Relaxed crystal structures

KIrO2 (R-3m), relaxed in r2SCAN:
{"group": "R-3m", "cell": {"a": 3.275, "c": 16.625}, "sites": [["K", "3a", 0, 0, 0], ["Ir", "3b", 0, 0, 0.5], ["O", "6c", 0, 0, 0.2206]]}

Y3O4I (P4/mmm), relaxed in r2SCAN:
{"group": "P4/mmm", "cell": {"a": 3.942, "c": 9.284}, "sites": [["Y", "1a", 0, 0, 0], ["Y", "2h", 0.5, 0.5, 0.2437], ["O", "4i", 0, 0.5, 0.1478], ["I", "1b", 0, 0, 0.5]]}

IrO2H (R-3m), relaxed in r2SCAN:
{"group": "R-3m", "cell": {"a": 3.219, "c": 12.577}, "sites": [["Ir", "3a", 0, 0, 0], ["H", "3b", 0, 0, 0.5], ["O", "6c", 0, 0, 0.4049]]}

IrO2H (R-3m), relaxed in HSE06:
{"group": "R-3m", "cell": {"a": 3.192, "c": 12.623}, "sites": [["Ir", "3a", 0, 0, 0], ["H", "3b", 0, 0, 0.5], ["O", "6c", 0, 0, 0.4054]]}

Y3O4F (R-3m), relaxed in r2SCAN:
{"group": "R-3m", "cell": {"a": 3.704, "c": 53.954}, "sites": [["Y", "6c", 0, 0, 0.3066], ["Y", "6c", 0, 0, 0.4134], ["Y", "6c", 0, 0, 0.1996], ["O", "6c", 0, 0, 0.3492], ["O", "6c", 0, 0, 0.0534], ["O", "6c", 0, 0, 0.2424], ["O", "6c", 0, 0, 0.456], ["F", "6c", 0, 0, 0.1539]]}

Y3O4F (C2/m), relaxed in r2SCAN:
{"group": "C2/m", "cell": {"a": 19.984, "b": 3.597, "c": 18.105, "beta": 94.56}, "sites": [["Y", "4i", 0.0531, 0, 0.0891], ["Y", "4i", 0.3952, 0, 0.0811], ["Y", "4i", 0.7358, 0, 0.0832], ["Y", "4i", 0.6518, 0, 0.2301], ["Y", "4i", 0.3108, 0, 0.2445], ["Y", "4i", 0.9719, 0, 0.2392], ["Y", "4i", 0.0999, 0, 0.4013], ["Y", "4i", 0.7655, 0, 0.4021], ["Y", "4i", 0.4353, 0, 0.4017], ["O", "4i", 0.2902, 0, 0.0387], ["O", "4i", 0.9416, 0, 0.0329], ["O", "4i", 0.6206, 0, 0.0943], ["O", "4i", 0.855, 0, 0.161], ["O", "4i", 0.4929, 0, 0.1516], ["O", "4i", 0.2157, 0, 0.167], ["O", "4i", 0.4202, 0, 0.2788], ["O", "4i", 0.7578, 0, 0.2805], ["O", "4i", 0.0862, 0, 0.241], ["O", "4i", 0.9926, 0, 0.3651], ["O", "4i", 0.6504, 0, 0.3621], ["O", "4i", 0.3223, 0, 0.3764], ["F", "4i", 0.2131, 0, 0.4623], ["F", "4i", 0.8906, 0, 0.4645], ["F", "4i", 0.5493, 0, 0.4599]]}

Y4O4(O2)F2 (R-3m), relaxed in r2SCAN:
{"group": "R-3m", "cell": {"a": 3.747, "c": 39.599}, "sites": [["Y", "6c", 0, 0, 0.383], ["Y", "6c", 0, 0, 0.2111], ["O", "6c", 0, 0, 0.0187], ["O", "6c", 0, 0, 0.2685], ["O", "6c", 0, 0, 0.4408], ["F", "6c", 0, 0, 0.1492]]}

Y4O4(O2)F2 (C2/m), relaxed in r2SCAN:
{"group": "C2/m", "cell": {"a": 6.587, "b": 3.795, "c": 12.809, "beta": 103.51}, "sites": [["Y", "4i", 0.1642, 0, 0.3663], ["Y", "4i", 0.27, 0, 0.8609], ["O", "4i", 0.0833, 0, 0.183], ["O", "4i", 0.1858, 0, 0.6766], ["O", "4i", 0.4199, 0, 0.532], ["F", "4i", 0.3583, 0, 0.0546]]}

Y8O10(O2)F2 (C2/m), relaxed in r2SCAN:
{"group": "C2/m", "cell": {"a": 6.436, "b": 3.739, "c": 24.329, "beta": 97.24}, "sites": [["Y", "4i", 0.3003, 0, 0.0703], ["Y", "4i", 0.6905, 0, 0.1895], ["Y", "4i", 0.4089, 0, 0.3077], ["Y", "4i", 0.7993, 0, 0.4268], ["O", "4i", 0.9139, 0, 0.0175], ["O", "4i", 0.6451, 0, 0.0936], ["O", "4i", 0.3448, 0, 0.1659], ["O", "4i", 0.0496, 0, 0.2486], ["O", "4i", 0.7547, 0, 0.3316], ["O", "4i", 0.4538, 0, 0.4026], ["F", "4i", 0.1536, 0, 0.4715]]}

Y8O10(O2)F2 (P-1), relaxed in r2SCAN:
{"group": "P-1", "cell": {"a": 9.275, "b": 9.351, "c": 9.329, "alpha": 111.92, "beta": 108.93, "gamma": 108.38}, "sites": [["Y", "1h", 0.5, 0.5, 0.5], ["Y", "1d", 0.5, 0, 0], ["Y", "1c", 0, 0.5, 0], ["Y", "1b", 0, 0, 0.5], ["Y", "2i", 0.2484, 0.2346, 0.9706], ["Y", "2i", 0.9893, 0.2554, 0.225], ["Y", "2i", 0.2163, 0.9567, 0.2539], ["Y", "2i", 0.7519, 0.2709, 0.5215], ["Y", "2i", 0.529, 0.7606, 0.2642], ["Y", "2i", 0.2789, 0.5268, 0.7456], ["O", "2i", 0.534, 0.5091, 0.7644], ["O", "2i", 0.7553, 0.5254, 0.5265], ["O", "2i", 0.9725, 0.7296, 1.0004], ["O", "2i", 0.994, 0.9584, 0.7205], ["O", "2i", 0.7696, 0.7255, 0.2567], ["O", "2i", 0.2411, 0.7662, 0.7376], ["O", "2i", 0.7343, 0.2773, 0.7661], ["O", "2i", 0.9745, 0.5194, 0.2497], ["O", "2i", 0.2331, 0.9704, 0.5021], ["O", "2i", 0.5069, 0.2458, 0.9856], ["O", "2i", 0.2512, 0.1533, 0.17], ["O", "2i", 0.2568, 0.0148, 0.0285], ["F", "2i", 0.492, 0.0099, 0.2642], ["F", "2i", 0.5278, 0.7611, 0.5163]]}

Y8O10(O2)F2 (Cm), relaxed in r2SCAN:
{"group": "Cm", "cell": {"a": 6.436, "b": 3.74, "c": 24.326, "beta": 97.24}, "sites": [["Y", "2a", 0.3005, 0, 0.0704], ["Y", "2a", 0.6906, 0, 0.1896], ["Y", "2a", 0.4091, 0, 0.3078], ["Y", "2a", 0.7996, 0, 0.4266], ["Y", "2a", 0.5183, 0, 0.5448], ["Y", "2a", 0.9085, 0, 0.6639], ["Y", "2a", 0.3099, 0, 0.8102], ["Y", "2a", 0.6997, 0, 0.9298], ["O", "2a", 0.914, 0, 0.0176], ["O", "2a", 0.0862, 0, 0.9827], ["O", "2a", 0.6452, 0, 0.0937], ["O", "2a", 0.3449, 0, 0.166], ["O", "2a", 0.0498, 0, 0.2488], ["O", "2a", 0.7549, 0, 0.3317], ["O", "2a", 0.4538, 0, 0.4027], ["O", "2a", 0.1589, 0, 0.4857], ["O", "2a", 0.864, 0, 0.5687], ["O", "2a", 0.5632, 0, 0.6397], ["O", "2a", 0.6552, 0, 0.8341], ["O", "2a", 0.355, 0, 0.9065], ["F", "2a", 0.2631, 0, 0.7086], ["F", "2a", 0.9554, 0, 0.7655]]}
